Relaxed crystal structures

Sn5O6 (P21/c), relaxed in HSE06+D3:
{"group": "P2_1/c", "cell": {"a": 13.202, "b": 4.798, "c": 5.751, "beta": 92.58}, "sites": [["Sn", "2a", 0, 0, 0], ["Sn", "4e", 0.2, 0.0019, 0.348], ["Sn", "4e", 0.3985, -0.0016, 0.8204], ["O", "4e", 0.0592, 0.1992, 0.2911], ["O", "4e", 0.1416, 0.682, 0.5393], ["O", "4e", 0.4562, 0.1854, 0.1258]]}

CaSn2N2 (R-3m), relaxed in HSE06+D3:
{"group": "R-3m", "cell": {"a": 3.312, "c": 26.891}, "sites": [["Ca", "3a", 0, 0, 0], ["Sn", "6c", 0, 0, 0.2313], ["N", "6c", 0, 0, 0.3899]]}

SnO (P4/nmm), relaxed in HSE06+D3:
{"group": "P4/nmm", "origin": 1, "cell": {"a": 3.757, "c": 4.657}, "sites": [["Sn", "2c", 0, 0.5, 0.2463], ["O", "2a", 0, 0, 0]]}

SnONH (R3m), relaxed in HSE06+D3:
{"group": "R3m", "cell": {"a": 3.221, "c": 14.71}, "sites": [["Sn", "3a", 0, 0, 0], ["N", "3a", 0, 0, 0.4002], ["H", "3a", 0, 0, 0.4701], ["O", "3a", 0, 0, 0.5939]]}

SnONH (P21/m), relaxed in HSE06+D3:
{"group": "P2_1/m", "cell": {"a": 5.547, "b": 3.228, "c": 5.269, "beta": 110.26}, "sites": [["Sn", "2e", 0.7477, 0.25, -0.0134], ["N", "2e", 0.1502, 0.25, 0.2184], ["H", "2e", 0.2142, 0.25, 0.4255], ["O", "2e", 0.3491, 0.25, 0.8033]]}

SnONH (Cmc21), relaxed in HSE06+D3:
{"group": "Cmc2_1", "cell": {"a": 3.255, "b": 12.461, "c": 4.164}, "sites": [["Sn", "4a", 0, 0.6799, 0.25], ["N", "4a", 0, 0.2945, 0.2502], ["O", "4a", 0, 0.0639, 0.2429], ["H", "4a", 0, 0.016, 0.4338]]}

SnONH (C2/m), relaxed in HSE06+D3:
{"group": "C2/m", "cell": {"a": 9.993, "b": 3.226, "c": 5.549, "beta": 99.62}, "sites": [["Sn", "2a", 0, 0, 0], ["Sn", "2d", 0, 0.5, 0.5], ["N", "4i", 0.1049, 0, 0.7003], ["H", "4i", 0.209, 0, 0.7395], ["O", "4i", 0.6044, 0, 0.1956]]}

SnONH (Pnma), relaxed in HSE06+D3:
{"group": "Pbnm", "cell": {"a": 4.751, "b": 10.484, "c": 3.212}, "sites": [["Sn", "4c", -0.0013, 0.8648, 0.25], ["O", "4c", 0.7682, 0.209, 0.25], ["N", "4c", 0.2166, 0.0456, 0.25], ["H", "4c", 0.4281, 0.0579, 0.25]]}

SnONH (Pnma), relaxed in HSE06+D3:
{"group": "Pnma", "cell": {"a": 9.114, "b": 3.21, "c": 5.496}, "sites": [["Sn", "4c", 0.1437, 0.25, 0.1006], ["O", "4c", 0.4974, 0.25, 0.6943], ["N", "4c", 0.2274, 0.25, 0.4593], ["H", "4c", 0.1321, 0.25, 0.5607]]}
